Relaxed structures: Fm-3m ScN(100) on Fd-3m Y2Ti2O7(100)

5 cells of ScN(100) on 1 of Y2Ti2O7(100), with [031] along [011]; the film is strained by +0.1% and +0.1% in the plane and +0.2% along its normal. The learned potential PET-MAD placed the film on the substrate, for up to three pairs of terminations. DFT then relaxed up to 6 Å on each side of the interface, with the rest of the substrate held and the rest of the film rigid, and the same atoms of each slab alone.

The interface (50 N, 56 O, 50 Sc, 16 Ti and 16 Y atoms), relaxed in r2SCAN+rVV10:
188
Lattice="7.1271 0 0 0 7.1271 0 0 0 57.6" pbc="T T F"
O 1.437 1.555 6.676
O 1.432 5.567 6.68
Y 1.88 3.56 7.601
Ti 1.342 7.125 7.59
O 6.942 0.001 8.722
O 0.252 3.563 8.931
O 2.249 1.294 9.005
O 2.248 5.834 9.008
O 3.549 3.562 9.421
Y 0.084 1.777 10.105
Y 0.085 5.354 10.103
Ti 3.37 1.833 10.282
Ti 3.372 5.287 10.28
O 3.602 0 11.054
O 5.123 2.097 11.24
O 5.124 5.031 11.239
O 0.037 -0.001 11.471
O 2.043 2.11 11.475
O 2.044 5.018 11.476
O 0.022 3.562 11.998
Y 5.338 0.001 12.612
Ti 5.426 3.565 12.586
Y 1.76 0 12.719
Ti 1.798 3.564 12.827
O 3.564 3.564 13.491
O 3.564 0 13.945
O 1.461 2.103 13.945
O 5.666 2.103 13.945
O 1.461 5.024 13.945
O 5.666 5.024 13.945
O 0 0 14.399
Ti 0 1.782 15.205
Y 3.564 1.782 15.205
Ti 0 5.345 15.205
Y 3.564 5.345 15.205
O 0 3.564 16.011
O 1.461 1.461 16.465
O 5.666 1.461 16.465
O 3.564 3.564 16.465
O 1.461 5.666 16.465
O 5.666 5.666 16.465
O 3.564 0 16.919
Ti 1.782 0 17.725
Ti 5.345 0 17.725
Y 1.782 3.564 17.725
Y 5.345 3.564 17.725
O 0 0 18.531
O 2.103 1.461 18.985
O 5.024 1.461 18.985
O 0 3.564 18.985
O 2.103 5.666 18.985
O 5.024 5.666 18.985
O 3.564 3.564 19.438
Y 0 1.782 20.244
Ti 3.564 1.782 20.244
Y 0 5.345 20.244
Ti 3.564 5.345 20.244
O 3.564 0 21.051
O 0 0 21.504
O 2.103 2.103 21.504
O 5.024 2.103 21.504
O 2.103 5.024 21.504
O 5.024 5.024 21.504
O 0 3.564 21.958
Ti 5.335 3.565 22.652
Y 1.796 0.01 22.81
Y 5.339 0.049 22.756
Ti 1.834 3.622 22.81
O 3.58 3.566 23.441
O 5.617 5.051 23.922
O 3.595 0.076 23.974
O 5.573 2.13 24.125
O 1.565 2.138 24.226
O 1.587 5.075 24.155
O 0.04 0.045 24.313
Ti 6.964 5.347 25.095
Ti 7.048 1.888 25.207
Y 3.551 1.929 25.301
Y 3.737 5.431 25.351
O 0.002 3.654 25.974
O 5.777 5.875 26.304
O 3.945 3.648 26.545
O 3.619 0.14 26.662
O 6.571 1.201 26.764
Ti 5.195 0.192 27.706
Y 5.592 3.746 27.997
O 4.851 1.727 28.601
O 5.607 5.88 28.712
N 5.447 3.784 30.615
Sc 4.689 1.666 30.719
Sc 6.147 5.956 30.746
N 1.153 5.216 30.834
Sc 1.86 0.249 30.863
N 6.88 0.95 30.86
N 2.552 2.397 30.864
Sc 0.476 3.062 30.901
Sc 3.241 4.548 30.861
N 3.929 6.668 30.89
N 1.851 0.241 33.039
Sc 6.827 0.945 33.019
N 4.713 1.685 33.039
Sc 2.599 2.374 33.036
N 0.418 3.101 33.022
Sc 5.42 3.803 33.028
N 3.299 4.512 33.009
Sc 1.127 5.243 33.038
N 6.129 5.93 33.03
Sc 4.011 6.667 33.014
Sc 1.859 0.244 35.267
N 6.847 0.956 35.283
Sc 4.714 1.666 35.268
N 2.567 2.384 35.278
Sc 0.436 3.089 35.273
N 5.422 3.808 35.26
Sc 3.283 4.525 35.272
N 1.15 5.228 35.271
Sc 6.129 5.945 35.269
N 3.996 6.655 35.287
N 1.859 0.243 37.51
Sc 6.848 0.956 37.51
N 4.71 1.668 37.51
Sc 2.571 2.381 37.51
N 0.433 3.094 37.51
Sc 5.422 3.806 37.51
N 3.284 4.519 37.51
Sc 1.146 5.232 37.51
N 6.135 5.944 37.51
Sc 3.997 6.657 37.51
Sc 1.859 0.243 39.766
N 6.848 0.956 39.766
Sc 4.71 1.668 39.766
N 2.571 2.381 39.766
Sc 0.433 3.094 39.766
N 5.422 3.806 39.766
Sc 3.284 4.519 39.766
N 1.146 5.232 39.766
Sc 6.135 5.944 39.766
N 3.997 6.657 39.766
N 1.859 0.243 42.023
Sc 6.848 0.956 42.023
N 4.71 1.668 42.023
Sc 2.571 2.381 42.023
N 0.433 3.094 42.023
Sc 5.422 3.806 42.023
N 3.284 4.519 42.023
Sc 1.146 5.232 42.023
N 6.135 5.944 42.023
Sc 3.997 6.657 42.023
Sc 1.859 0.243 44.279
N 6.848 0.956 44.279
Sc 4.71 1.668 44.279
N 2.571 2.381 44.279
Sc 0.433 3.094 44.279
N 5.422 3.806 44.279
Sc 3.284 4.519 44.279
N 1.146 5.232 44.279
Sc 6.135 5.944 44.279
N 3.997 6.657 44.279
N 1.859 0.243 46.536
Sc 6.848 0.956 46.536
N 4.71 1.668 46.536
Sc 2.571 2.381 46.536
N 0.433 3.094 46.536
Sc 5.422 3.806 46.536
N 3.284 4.519 46.536
Sc 1.146 5.232 46.536
N 6.135 5.944 46.536
Sc 3.997 6.657 46.536
Sc 1.861 0.243 48.754
N 6.847 0.955 48.77
Sc 4.712 1.668 48.754
N 2.571 2.38 48.77
Sc 0.436 3.093 48.754
N 5.421 3.805 48.77
Sc 3.287 4.519 48.754
N 1.145 5.231 48.77
Sc 6.138 5.944 48.754
N 3.996 6.656 48.77
Sc 6.848 0.953 50.926
Sc 2.571 2.379 50.926
Sc 5.422 3.804 50.926
Sc 1.146 5.229 50.926
Sc 3.997 6.655 50.926
N 1.859 0.242 50.953
N 4.71 1.667 50.953
N 0.434 3.092 50.953
N 3.284 4.518 50.953
N 6.135 5.943 50.953

The strained slab of Fm-3m ScN(100) alone (50 N and 50 Sc atoms), relaxed in r2SCAN+rVV10:
100
Lattice="7.1271 0 0 0 7.1271 0 0 0 33.6" pbc="T T F"
Sc 1.871 0.244 6.737
N 6.86 0.958 6.73
Sc 4.722 1.67 6.737
N 2.584 2.383 6.73
Sc 0.446 3.095 6.737
N 5.435 3.809 6.73
Sc 3.297 4.521 6.737
N 1.158 5.234 6.73
Sc 6.147 5.946 6.737
N 4.009 6.659 6.73
N 1.871 0.245 8.91
Sc 6.86 0.957 8.916
N 4.722 1.67 8.91
Sc 2.584 2.382 8.916
N 0.446 3.095 8.91
Sc 5.435 3.808 8.916
N 3.297 4.521 8.91
Sc 1.158 5.233 8.916
N 6.147 5.946 8.91
Sc 4.009 6.659 8.916
Sc 1.871 0.244 11.16
N 6.86 0.957 11.16
Sc 4.722 1.67 11.16
N 2.584 2.383 11.16
Sc 0.446 3.095 11.16
N 5.435 3.808 11.16
Sc 3.296 4.521 11.16
N 1.159 5.234 11.16
Sc 6.147 5.946 11.16
N 4.009 6.659 11.16
N 1.871 0.245 13.395
Sc 6.86 0.957 13.395
N 4.722 1.67 13.395
Sc 2.584 2.383 13.395
N 0.446 3.095 13.395
Sc 5.435 3.808 13.395
N 3.297 4.521 13.395
Sc 1.158 5.234 13.395
N 6.147 5.946 13.395
Sc 4.009 6.659 13.395
Sc 1.871 0.245 15.652
N 6.86 0.957 15.652
Sc 4.722 1.67 15.652
N 2.584 2.383 15.652
Sc 0.446 3.095 15.652
N 5.435 3.808 15.652
Sc 3.297 4.521 15.652
N 1.158 5.234 15.652
Sc 6.147 5.946 15.652
N 4.009 6.659 15.652
N 1.871 0.245 17.908
Sc 6.86 0.957 17.908
N 4.722 1.67 17.908
Sc 2.584 2.383 17.908
N 0.446 3.095 17.908
Sc 5.435 3.808 17.908
N 3.297 4.521 17.908
Sc 1.158 5.234 17.908
N 6.147 5.946 17.908
Sc 4.009 6.659 17.908
Sc 1.871 0.245 20.165
N 6.86 0.957 20.165
Sc 4.722 1.67 20.165
N 2.584 2.383 20.165
Sc 0.446 3.095 20.165
N 5.435 3.808 20.165
Sc 3.297 4.521 20.165
N 1.158 5.234 20.165
Sc 6.147 5.946 20.165
N 4.009 6.659 20.165
N 1.871 0.245 22.422
Sc 6.86 0.957 22.422
N 4.722 1.67 22.422
Sc 2.584 2.383 22.422
N 0.446 3.095 22.422
Sc 5.435 3.808 22.422
N 3.297 4.521 22.422
Sc 1.158 5.234 22.422
N 6.147 5.946 22.422
Sc 4.009 6.659 22.422
Sc 1.874 0.244 24.639
Sc 4.725 1.67 24.639
Sc 0.449 3.095 24.639
Sc 3.299 4.521 24.639
Sc 6.15 5.946 24.639
N 6.859 0.956 24.655
N 2.583 2.382 24.655
N 5.434 3.807 24.655
N 1.158 5.232 24.655
N 4.008 6.658 24.655
N 1.872 0.243 26.839
Sc 6.86 0.955 26.811
N 4.722 1.669 26.839
Sc 2.584 2.38 26.811
N 0.446 3.094 26.839
Sc 5.435 3.806 26.811
N 3.297 4.519 26.839
Sc 1.159 5.231 26.811
N 6.148 5.945 26.839
Sc 4.009 6.657 26.811

The interface (50 N, 56 O, 50 Sc, 16 Ti and 16 Y atoms), relaxed in r2SCAN+rVV10:
188
Lattice="7.1271 0 0 0 7.1271 0 0 0 57.6" pbc="T T F"
O 1.925 5.839 6.829
Y 2.168 3.989 8.083
Ti 1.789 7.102 8.084
O 2.769 1.557 8.568
O 0.155 0.417 8.694
O 0.303 3.689 8.992
O 4.84 6.044 9.131
O 2.008 5.826 9.361
O 3.584 3.689 9.72
Y 6.817 5.609 9.965
Ti 3.458 1.916 10.352
Y 7.096 2.03 10.361
Ti 3.726 5.542 10.403
O 3.562 0.151 11.267
O 5.071 2.2 11.341
O 2.003 2.161 11.389
O 7.112 0.076 11.517
O 5.132 5.122 11.588
O 2.234 5.06 11.737
O 7.118 3.546 12.153
Ti 1.793 3.687 12.839
Y 1.768 7.095 12.799
Y 5.387 0.023 12.857
Ti 5.38 3.6 12.864
O 3.564 3.564 13.643
O 3.564 0 14.097
O 1.461 2.103 14.097
O 5.666 2.103 14.097
O 1.461 5.024 14.097
O 5.666 5.024 14.097
O 0 0 14.55
Ti 0 1.782 15.357
Y 3.564 1.782 15.357
Ti 0 5.345 15.357
Y 3.564 5.345 15.357
O 0 3.564 16.163
O 1.461 1.461 16.616
O 5.666 1.461 16.616
O 3.564 3.564 16.616
O 1.461 5.666 16.616
O 5.666 5.666 16.616
O 3.564 0 17.07
Ti 1.782 0 17.876
Ti 5.345 0 17.876
Y 1.782 3.564 17.876
Y 5.345 3.564 17.876
O 0 0 18.683
O 2.103 1.461 19.136
O 5.024 1.461 19.136
O 0 3.564 19.136
O 2.103 5.666 19.136
O 5.024 5.666 19.136
O 3.564 3.564 19.59
Y 0 1.782 20.396
Ti 3.564 1.782 20.396
Y 0 5.345 20.396
Ti 3.564 5.345 20.396
O 3.564 0 21.202
O 0 0 21.656
O 2.103 2.103 21.656
O 5.024 2.103 21.656
O 2.103 5.024 21.656
O 5.024 5.024 21.656
O 0 3.564 22.11
Y 1.828 0.01 22.889
Ti 1.789 3.529 22.886
Ti 5.343 3.452 22.909
Y 5.343 0.054 22.966
O 3.55 3.555 23.622
O 5.811 2.092 24.013
O 1.542 2.027 24.16
O 3.55 7.083 24.228
O 5.566 5.013 24.327
O 1.494 4.928 24.382
O 0.042 6.997 24.498
Y 3.52 5.11 25.343
Ti 0.15 1.606 25.391
Ti 7.021 5.235 25.374
Y 3.272 1.609 25.743
O 7.11 3.48 26.03
O 5.56 1.209 26.321
O 1.312 1.223 26.667
O 3.905 3.503 26.746
O 3.606 6.7 27.017
O 6.332 5.634 27.173
Ti 5.224 7.101 27.612
Y 5.764 3.279 27.754
O 5.244 1.406 28.716
N 6.093 3.601 30.45
Sc 2.511 0.016 30.673
N 0.426 0.702 30.734
Sc 5.378 1.417 30.676
Sc 1.143 2.84 30.702
Sc 3.915 4.295 30.711
N 1.822 4.994 30.707
Sc 6.829 5.707 30.682
N 4.676 6.385 30.657
N 3.197 2.163 30.756
Sc 0.39 0.721 32.88
N 5.385 1.442 32.914
Sc 3.253 2.134 32.885
N 1.08 2.863 32.874
Sc 6.094 3.565 32.901
N 3.972 4.283 32.868
Sc 1.812 5 32.883
N 6.802 5.691 32.862
Sc 4.67 6.42 32.873
N 2.543 7.126 32.879
Sc 2.531 0.004 35.121
N 0.398 0.712 35.133
Sc 5.383 1.425 35.126
N 3.237 2.147 35.136
Sc 1.112 2.853 35.125
N 6.094 3.573 35.11
Sc 3.954 4.283 35.126
N 1.822 4.992 35.125
Sc 6.807 5.708 35.125
N 4.674 6.416 35.124
N 2.533 0.004 37.358
Sc 0.395 0.717 37.358
N 5.384 1.429 37.358
Sc 3.246 2.142 37.358
N 1.108 2.855 37.358
Sc 6.097 3.567 37.358
N 3.959 4.28 37.358
Sc 1.82 4.993 37.358
N 6.809 5.705 37.358
Sc 4.671 6.418 37.358
Sc 2.533 0.004 39.615
N 0.395 0.717 39.615
Sc 5.384 1.429 39.615
N 3.246 2.142 39.615
Sc 1.108 2.855 39.615
N 6.097 3.567 39.615
Sc 3.959 4.28 39.615
N 1.82 4.993 39.615
Sc 6.809 5.705 39.615
N 4.671 6.418 39.615
N 2.533 0.004 41.872
Sc 0.395 0.717 41.872
N 5.384 1.429 41.872
Sc 3.246 2.142 41.872
N 1.108 2.855 41.872
Sc 6.097 3.567 41.872
N 3.959 4.28 41.872
Sc 1.82 4.993 41.872
N 6.809 5.705 41.872
Sc 4.671 6.418 41.872
Sc 2.533 0.004 44.128
N 0.395 0.717 44.128
Sc 5.384 1.429 44.128
N 3.246 2.142 44.128
Sc 1.108 2.855 44.128
N 6.097 3.567 44.128
Sc 3.959 4.28 44.128
N 1.82 4.993 44.128
Sc 6.809 5.705 44.128
N 4.671 6.418 44.128
N 2.533 0.004 46.385
Sc 0.395 0.717 46.385
N 5.384 1.429 46.385
Sc 3.246 2.142 46.385
N 1.108 2.855 46.385
Sc 6.097 3.567 46.385
N 3.959 4.28 46.385
Sc 1.82 4.993 46.385
N 6.809 5.705 46.385
Sc 4.671 6.418 46.385
Sc 2.536 0.004 48.602
N 0.394 0.716 48.618
Sc 5.387 1.429 48.602
N 3.245 2.141 48.618
Sc 1.11 2.854 48.602
N 6.096 3.566 48.618
Sc 3.961 4.28 48.602
N 1.82 4.992 48.618
Sc 6.812 5.705 48.602
N 4.671 6.417 48.618
N 2.533 0.003 50.802
Sc 0.395 0.714 50.774
N 5.384 1.428 50.802
Sc 3.246 2.139 50.774
N 1.108 2.853 50.802
Sc 6.097 3.565 50.774
N 3.959 4.279 50.802
Sc 1.821 4.99 50.774
N 6.81 5.704 50.802
Sc 4.671 6.416 50.774
